Relaxed structures: amorphous Y48Ta26Zr26 oxide

A learned potential made each cell by melting and quenching, and DFT then relaxed it at 0 K.

A cell of the glass, with its volume free (O66Ta9Y17Zr9), relaxed in r2SCAN+rVV10:
101
Lattice="10.9299 0 0 0 10.9299 0 0 0 10.9299" pbc="T T T"
O 2.312 1.536 0.048
O 10.419 0.913 0.625
O 4.841 6.012 0.691
O 3.162 9.471 0.679
O 7.655 5.389 0.789
O 0.457 9.199 0.777
O 2.984 4.136 0.885
O 8.7 7.962 0.933
O 5.849 8.689 0.941
O 7.556 10.524 0.945
Ta 3.818 2.271 1.031
O 4.859 0.576 1.059
O 8.016 2.215 1.499
O 1.711 6.924 1.475
Y 1.473 0.134 1.558
O 5.461 3.194 1.613
O 10.214 5.774 1.612
O 0.467 3.079 1.712
Ta 7.524 8.913 2.083
Y 1.388 4.917 2.349
Zr 4.29 9.28 2.331
Zr 9.863 2.029 2.386
Y 10.763 7.857 2.413
Y 6.503 1.181 2.457
Zr 8.46 5.426 2.736
O 3.139 1.969 2.797
Y 5.106 5.43 2.773
O 9.097 9.582 2.874
O 6.956 7.109 2.97
O 2.722 10.136 3.208
O 4.154 7.582 3.29
O 0.132 0.645 3.351
O 6.158 9.861 3.396
O 9.221 3.707 3.593
O 6.873 4.335 3.611
O 3.195 4.71 3.84
O 9.422 6.635 4.002
O 8.244 1.311 4.076
O 0.955 6.473 4.074
O 5.761 2.142 4.418
O 0.154 8.907 4.478
Zr 3.623 2.83 4.744
Ta 7.629 3.033 4.851
Zr 6.25 7.849 4.94
Y 9.324 10.372 4.914
O 5.19 6.075 5.001
Y 2.969 6.749 5.035
Y 1.746 10.904 4.954
O 8.137 8.458 5.286
O 1.551 2.645 5.388
Ta 10.583 7.295 5.405
O 3.564 1.034 5.744
O 4.881 9.18 5.739
Y 5.671 0.332 5.899
O 9.4 3.036 6.002
O 7.411 4.567 6.139
O 10.839 0.571 6.175
O 4.337 3.493 6.492
O 1.121 6.739 6.57
O 2.191 9.449 6.559
O 7.084 2.044 6.688
Ta 0.27 2.341 6.736
O 7.811 10.584 6.662
O 9.347 6.414 6.754
O 6.353 7.367 6.948
O 10.299 8.763 6.872
Y 5.427 5.35 7.086
Ta 9.052 4.628 7.186
O 3.619 6.799 7.221
O 0.086 4.3 7.411
Y 8.154 8.39 7.644
Zr 4.274 8.727 7.692
O 4.893 0.06 8.047
Ta 0.931 9.113 8.003
Ta 8.045 1.028 8.065
Y 3.633 2.1 8.121
O 1.441 2.021 8.187
O 9.68 1.886 8.361
Zr 1.548 5.731 8.357
O 2.979 4.3 8.623
O 8.279 4.534 8.824
O 2.709 9.026 8.987
O 8.07 10.228 9.118
O 0.154 10.359 9.071
O 0.626 7.558 9.164
O 5.654 8.561 9.157
O 5.663 5.218 9.34
O 8.508 7.088 9.44
O 6.927 1.57 9.477
O 0.462 4.98 9.915
O 2.885 6.416 9.879
O 4.549 2.893 10.104
Y 5.91 10.491 10.184
Y 0.299 2.607 10.267
Ta 3.989 4.888 10.285
Y 6.523 7.003 10.506
Zr 9.542 5.601 10.55
Y 7.157 3.372 10.775
O 9.378 3.62 10.804
Zr 2.016 8.064 10.822
Y 9.545 10.034 10.766

A cell of the glass, with its volume free (O66Ta9Y17Zr9), relaxed in r2SCAN+rVV10:
101
Lattice="11.0286 0 0 0 11.0286 0 0 0 11.0286" pbc="T T T"
O 4.997 2.194 0.361
O 2.089 1.795 0.724
O 1.986 6.649 0.706
Y 10.046 2.422 0.827
O 5.994 4.801 0.844
O 7.369 8.544 0.9
Ta 6.781 3.125 0.981
O 5.166 7.187 0.952
O 3.798 10.289 1.205
Ta 7.932 10.316 1.32
Zr 1.9 10.728 1.328
O 8.488 3.717 1.574
Zr 3.667 5.991 1.703
Zr 7.169 6.556 1.742
O 0.391 3.924 1.892
Y 0.197 6.314 1.925
O 8.623 1.067 1.969
O 3.111 3.859 1.985
O 0.298 1.18 2.303
O 1.145 9.226 2.35
Y 4.857 0.796 2.465
Ta 1.665 2.619 2.546
O 9.146 6.928 2.456
O 6.353 10.268 2.623
O 6.287 2.451 2.691
O 9.006 9.677 2.938
O 2.074 6.438 3.139
O 2.775 0.989 3.188
O 7.235 5.191 3.253
O 4.532 5.865 3.559
O 7.049 7.748 3.622
O 3.85 8.845 3.823
Y 9.787 0.508 3.9
Y 8.013 3.273 3.894
Ta 9.071 8.072 4.039
Zr 1.956 8.405 4.036
O 10.919 7.515 4.15
O 10.141 2.895 4.244
Zr 5.747 9.195 4.315
O 1.925 3.142 4.383
O 5.066 0.193 4.798
Y 2.772 5.226 4.794
O 7.989 1.292 4.972
Y 6.26 5.833 4.996
O 1.63 9.928 5.343
O 9.969 9.662 5.364
O 0.358 1.074 5.601
O 0.475 5.038 5.57
Y 3.057 0.589 5.668
Ta 0.329 3.176 5.651
O 7.167 9.772 5.668
O 2.226 7.141 5.814
O 8.719 7.275 5.751
O 7.629 4.227 5.877
O 4.612 4.389 5.851
O 5.583 7.687 6.001
Zr 6.631 0.625 6.262
Y 10.98 7.009 6.446
Ta 0.117 10.433 6.629
O 2.184 3.067 6.871
O 4.798 1.754 6.968
O 3.574 9.819 7.131
Y 3.844 7.599 7.279
O 10.576 2.977 7.361
Ta 4.017 3.608 7.463
Y 7.23 8.406 7.477
O 7.478 1.908 7.741
O 0.772 8.94 7.726
Zr 7.74 3.895 7.821
O 1.599 0.465 7.869
O 3.451 5.412 8.048
O 9.888 10.651 8.023
O 7.474 5.971 8.215
O 6.76 10.597 8.153
O 10.963 6.103 8.375
O 5.707 3.845 8.571
Zr 0.924 2.372 8.731
O 9.045 7.991 8.681
Ta 2.618 10.002 8.792
O 5.542 7.886 8.991
O 3.42 2.434 9.086
O 9.166 4.296 9.219
O 2.755 8.135 9.2
Y 8.508 0.628 9.312
Y 5.509 1.353 9.289
Ta 9.212 6.186 9.454
O 4.116 10.689 9.634
Y 1.786 6.044 9.686
Y 5.767 5.87 9.808
Y 10.613 9.033 9.791
O 10.503 1.679 9.863
O 1.401 3.851 9.995
O 7.496 2.376 10.401
O 1.396 10.231 10.414
O 3.762 5.172 10.679
O 7.857 6.19 10.843
O 10.517 6.928 10.776
Zr 3.271 3.247 10.939
Y 5.298 9.149 10.918
O 9.328 10.316 10.972
O 6.673 10.97 10.996

A cell of the glass, with its volume free (O66Ta9Y17Zr9), relaxed in r2SCAN+rVV10:
101
Lattice="11.0555 0 0 0 11.0555 0 0 0 11.0555" pbc="T T T"
Zr 7.609 6.678 0.263
O 2.293 8.638 0.314
O 8.203 8.722 0.45
O 0.675 6.349 0.937
Zr 10.025 9.764 0.962
Y 5.948 9.714 1.109
O 5.766 7.257 1.194
O 4.315 0.282 1.428
Y 2.995 4.678 1.448
O 7.142 0.511 1.479
O 4.413 3.096 1.582
O 0.673 10.596 1.558
Y 10.486 4.316 1.704
Ta 2.665 10.183 1.66
O 0.27 2.266 1.761
O 8.337 5.5 1.759
O 8.557 2.668 2.055
O 4.18 9.098 2.36
O 10.243 8.258 2.486
O 3.189 6.549 2.734
O 1.332 4.714 2.786
O 9.32 10.739 2.757
Zr 1.114 7.171 2.876
Ta 7.866 1.252 3.081
Zr 4.943 7.299 3.149
O 2.425 0.479 3.182
O 1.86 9.014 3.184
Y 4.298 1.735 3.257
O 6.647 8.735 3.403
Y 0.183 0.915 3.462
Zr 7.984 5.273 3.71
O 9.85 4.389 3.848
O 6.418 2.145 3.913
Zr 8.825 8.894 3.875
O 5.992 5.699 4.089
O 3.812 3.541 4.389
O 8.786 6.876 4.421
O 9.193 1.653 4.539
O 0.776 6.479 4.638
O 7.608 10.692 4.642
O 4.852 10.982 4.816
O 0.551 2.739 5.014
Y 1.99 4.538 4.998
Y 2.702 10.174 4.959
O 4.475 8.271 5.116
Ta 6.086 9.513 5.231
O 7.909 4.039 5.448
O 10.054 9.021 5.368
O 0.649 0.012 5.541
Ta 9.794 3.353 5.538
Y 5.64 3.764 5.51
O 7.32 8.3 6.001
O 3.134 1.212 6.103
Y 10.314 6.826 6.109
O 3.053 6.125 6.195
O 1.637 8.658 6.233
Y 8.084 0.742 6.573
O 10.509 4.646 6.786
O 6.008 1.99 6.913
Ta 3.256 7.765 6.928
Y 1.152 1.806 7.029
O 9.75 2.106 7.021
Ta 0.01 9.811 6.96
O 6.276 10.471 6.957
Ta 4.64 0.607 7.057
O 3.739 9.832 7.15
O 2.249 3.736 7.186
Y 6.806 6.719 7.368
O 5.93 4.723 7.466
O 9.314 10.279 7.686
O 8.887 6.347 7.799
O 10.848 8.117 7.828
O 4.834 7.373 7.92
O 1.048 10.833 8.196
O 4.019 0.863 8.788
O 2.455 7.867 8.792
O 0.79 2.625 9.043
O 8.061 3.608 9.027
Zr 9.774 4.734 8.956
Zr 2.185 4.171 9.11
Y 9.077 8.331 9.099
Ta 6.092 3.845 9.171
O 0.674 5.665 9.244
O 4.185 3.645 9.336
Y 2.872 10.063 9.335
O 7.006 7.557 9.442
Y 4.69 7.29 10.095
O 6.229 2.181 10.174
O 9.267 6.163 10.297
O 6.203 5.268 10.378
Ta 1.265 7.197 10.399
O 4.751 9.416 10.388
O 10.869 8.54 10.487
O 2.927 5.932 10.55
O 10.078 3.426 10.727
O 9.828 0.49 10.853
Zr 0.576 1.702 10.937
Y 4.099 1.868 10.884
O 2.284 0.398 10.974
Y 8.284 2.075 10.972
O 2.151 3.206 11.029

A cell of the glass, with its volume free (O66Ta9Y17Zr9), relaxed in r2SCAN+rVV10:
101
Lattice="11.0462 0 0 0 11.0462 0 0 0 11.0462" pbc="T T T"
O 8.325 6.708 0.031
Y 6.944 2.655 0.146
O 7.845 9.796 0.404
O 2.221 10.101 0.378
Y 6.509 7.92 0.534
O 10.933 0.504 0.608
O 2.9 1.628 0.677
O 2.446 6.974 0.686
O 10.838 5.934 0.83
Ta 9.016 5.09 0.946
O 10.432 9.087 0.868
O 8.491 1.305 1.172
Ta 9.332 10.628 1.338
O 4.807 9.217 1.393
O 9.937 3.454 1.544
O 7.192 4.589 1.602
Zr 4.005 6.084 1.675
Zr 1.572 0.278 1.831
O 5.768 2.085 1.831
O 2.828 4.52 1.905
Y 0.805 7.73 1.873
Y 3.858 2.695 2.438
Y 0.691 4.22 2.38
O 5.984 6.896 2.489
O 9.002 5.615 2.929
O 1.796 9.524 2.87
O 8.262 10.273 2.945
O 10.682 0.027 3.003
O 1.405 2.12 2.988
Zr 3.772 9.22 3.047
O 3.543 0.351 3.072
Y 7.328 1.485 3.16
O 4.993 4.737 3.329
O 3.118 7.241 3.315
Ta 6.892 5.45 3.409
O 0.696 6.227 3.537
O 7.446 3.528 4.063
O 10.281 8.318 4.318
Ta 9.597 10.052 4.372
O 7.828 6.962 4.521
O 6.014 0.556 4.615
O 9.123 1.336 4.59
Zr 0.19 1.648 4.603
O 10.711 3.669 4.555
O 4.231 2.56 4.706
Zr 9.855 6.283 4.684
O 4.392 9.675 4.949
Ta 3.925 0.72 4.964
Ta 2.127 6.621 4.997
O 2.311 4.687 5.274
O 6.296 5.399 5.45
O 2.093 1.009 5.483
Zr 4.408 4.528 5.497
Zr 8.688 3.176 5.621
O 10.851 10.731 5.586
O 8.268 10.016 5.733
O 3.886 6.534 5.795
O 2.04 8.29 6.013
Zr 6.26 10.186 6.03
O 8.928 5.099 6.129
O 0.444 6.344 6.058
Ta 7.306 6.736 6.496
O 6.07 8.213 6.617
O 10.56 2.241 6.658
O 4.492 0.386 6.784
O 9.07 7.449 6.827
Y 0.596 4.199 6.937
Y 0.074 8.512 6.987
O 7.734 2.292 7.061
Y 9.308 0.502 7.342
O 4.792 3.974 7.326
Y 3.785 8.228 7.429
Y 2.062 0.668 7.735
O 6.934 10.949 7.749
O 0.148 10.449 7.971
Y 5.711 1.969 8.129
O 2.011 3.075 8.108
O 6.906 6.101 8.235
O 3.405 6.513 8.613
O 10.888 5.167 8.698
O 2.852 9.802 8.695
O 8.689 9.04 8.929
Y 9.317 6.718 9.103
O 0.31 7.801 9.099
O 3.731 1.382 9.185
Zr 4.985 5.242 9.164
O 8.92 0.689 9.535
O 1.026 1.27 9.603
O 5.922 3.549 9.608
Ta 7.445 10.303 9.57
O 5.845 9.159 9.748
Ta 2.429 2.646 10.018
Y 1.544 5.846 9.989
Y 0.585 9.879 10.007
O 6.196 0.789 10.123
O 3.377 4.333 10.121
O 8.714 4.006 10.429
Y 4.161 10.581 10.462
Y 10.26 2.357 10.604
O 1.014 3.631 10.928
O 5.168 6.223 11.011

A cell of the glass, with its volume free (O63Ta9Y15Zr9), relaxed in r2SCAN+rVV10:
96
Lattice="10.7983 0 0 0 10.7983 0 0 0 10.7983" pbc="T T T"
O 9.516 6.192 0.372
Y 4.051 0.022 0.499
O 1.347 4.804 0.471
Y 10.418 10.565 0.503
O 0.196 1.996 0.617
O 2.971 2.172 0.696
O 6.103 10.033 0.739
O 5.647 2.226 0.828
O 0.044 8.489 1.098
O 4.041 5.093 1.191
Y 10.014 4.132 1.31
O 6.849 5.579 1.329
O 2.309 7.29 1.587
O 8.373 2.505 1.716
O 1.911 10.397 1.722
Ta 2.227 5.363 2.055
Y 9.227 7.215 2.258
O 5.069 8.027 2.276
Y 1.498 1.759 2.404
Zr 5.363 6.131 2.535
Ta 1.487 8.717 2.518
O 4.611 0.294 2.724
O 10.128 0.315 2.732
O 0.482 5.727 2.751
Zr 6.227 9.544 2.787
O 8.11 8.905 2.865
Y 5.919 2.217 2.985
O 2.419 3.707 3.061
O 8.858 5.136 3.184
Ta 9.001 1.746 3.335
O 7.401 0.592 3.518
O 10.583 2.93 3.52
O 0.012 8.294 3.648
O 5.494 4.296 3.702
O 3.419 5.966 3.734
O 6.607 6.598 4.135
O 2.622 9.038 4.072
O 7.747 3.058 4.326
O 1.726 0.926 4.514
Zr 3.689 0.071 4.602
O 4.344 2.092 4.617
Y 9.401 9.706 4.603
Zr 3.662 3.987 4.748
Ta 7.582 5.114 4.671
O 5.337 9.476 4.72
Y 0.013 5.025 4.807
O 9.457 1.102 5.286
Y 3.136 7.393 5.519
O 8.984 5.986 5.623
O 1.752 3.563 5.748
O 8.032 8.512 5.721
Zr 0.531 1.921 5.848
O 1.351 6.307 5.961
O 6.773 4.452 6.338
Y 7.585 2.17 6.381
O 9.867 3.573 6.391
O 3.929 5.078 6.469
Zr 6.323 9.038 6.543
O 10.654 9.344 6.478
O 3.885 0.078 6.574
O 6.583 0.259 6.686
O 4.824 7.628 6.898
Y 9.353 7.512 7.329
O 1.072 0.881 7.421
O 5.436 2.566 7.441
O 2.556 8.777 7.6
Y 1.909 4.956 7.695
Ta 5.014 0.792 7.944
Zr 5.433 4.663 7.884
Ta 0.991 9.739 7.952
O 7.777 8.814 8.227
O 8.423 2.529 8.289
Ta 9.527 4.159 8.307
O 8.15 5.654 8.313
O 10.682 5.835 8.378
O 0.497 3.422 8.599
O 5.377 9.483 8.558
O 3.562 3.891 8.945
Ta 4.04 7.831 8.853
O 10.717 8.49 8.929
O 2.594 6.596 9.041
O 5.431 6.477 9.195
O 6.366 0.726 9.35
O 3.684 1.016 9.269
Y 1.639 1.953 9.638
O 6.189 4.052 9.742
O 1.095 10.637 9.713
Ta 7.102 9.634 9.844
O 8.928 4.022 10.206
Zr 7.495 5.956 10.281
Y 0.665 6.929 10.284
O 3.638 8.825 10.346
O 8.545 10.78 10.323
Y 7.572 2.216 10.37
O 7.528 7.952 10.697
Zr 4.37 3.534 10.761

A cell of the glass, with its volume free (O66Ta9Y17Zr9), relaxed in r2SCAN+rVV10:
101
Lattice="10.9967 0 0 0 10.9967 0 0 0 10.9967" pbc="T T T"
O 5.949 7.927 0.262
O 4.403 4.096 0.4
Ta 5.155 6.171 0.524
O 1.5 9.439 0.635
O 6.254 2.051 0.685
Y 7.453 3.774 0.923
O 3.506 1.853 1.304
O 9.782 3.289 1.328
Y 10.75 5.516 1.258
O 8.184 9.192 1.259
O 3.649 6.76 1.441
Y 10.178 9.944 1.421
O 1.62 4.129 1.627
O 8.563 6.124 1.563
O 4.378 9.847 1.564
Zr 1.509 1.911 1.881
O 5.989 5.123 1.982
O 0.1 7.773 2.271
Y 6.343 9.056 2.358
O 10.708 0.998 2.454
Y 2.432 8.662 2.498
Y 3.958 3.93 2.632
O 2.176 0.07 2.844
Zr 4.267 0.549 2.815
O 7.921 3.726 3.145
Zr 9.373 2.335 3.27
O 5.112 2.349 3.403
O 10.533 5.614 3.445
Zr 7.597 5.731 3.366
O 6.11 7.19 3.448
O 6.056 10.784 3.514
O 9.543 9.376 3.723
O 2.123 2.683 3.769
O 3.237 5.513 4.132
Ta 10.457 7.483 4.081
O 3.993 8.388 4.074
O 8.405 0.969 4.485
Y 1.1 4.587 4.545
O 1.056 8.668 4.459
O 10.457 3.003 4.699
O 8.632 6.984 4.705
O 3.858 0.377 4.81
O 6.067 5.162 4.809
Ta 4.678 6.692 4.768
Y 1.716 0.812 5.084
Y 6.133 1.405 5.051
Ta 9.14 10.322 5.302
O 0.359 6.606 5.648
O 10.596 0.414 5.896
O 7.426 3.042 6.003
Y 4.276 9.622 6.025
O 7.507 9.634 5.995
O 5.545 7.627 6.183
O 4.652 2.869 6.298
O 2.906 7.584 6.331
O 10.051 8.839 6.342
Ta 1.191 8.366 6.444
O 2.086 10.032 6.509
Ta 6.003 4.16 6.569
Y 9.546 2.335 6.691
O 1 4.13 6.687
O 4.284 5.305 6.656
O 5.546 0.276 6.836
Y 7.993 7.657 6.841
O 2.184 1.775 7.066
Zr 2.936 3.72 7.314
O 6.988 5.784 7.363
O 8.308 0.567 7.592
O 9.424 4.298 7.657
Y 4.184 7.026 8.051
Ta 6.681 10.552 8.13
Zr 0.149 5.453 8.17
O 0.616 7.59 8.164
O 5.278 9.101 8.26
O 2.222 5.433 8.398
O 6.243 3.726 8.476
O 10.722 1.658 8.562
O 7.935 9.074 8.72
Ta 7.902 4.834 8.849
Zr 1.812 1.088 8.937
O 9.088 6.445 8.884
Y 9.819 10.461 8.899
O 0.988 10.217 9.01
O 3.131 3.016 9.192
O 2.97 8.347 9.458
O 6.054 0.302 9.699
O 3.49 0.518 9.913
O 8.419 3.321 9.941
O 0.128 4.397 9.922
O 4.359 5.962 9.852
Ta 1.157 8.424 10.083
Y 4.477 9.644 10.345
Zr 10.19 2.4 10.426
O 7.039 5.589 10.437
O 10.192 8.74 10.405
Y 2.437 4.793 10.51
Zr 4.7 2.133 10.562
Y 8.181 7.706 10.659
O 9.615 0.507 10.803
O 1.162 1.875 10.841
O 1.101 6.67 10.833
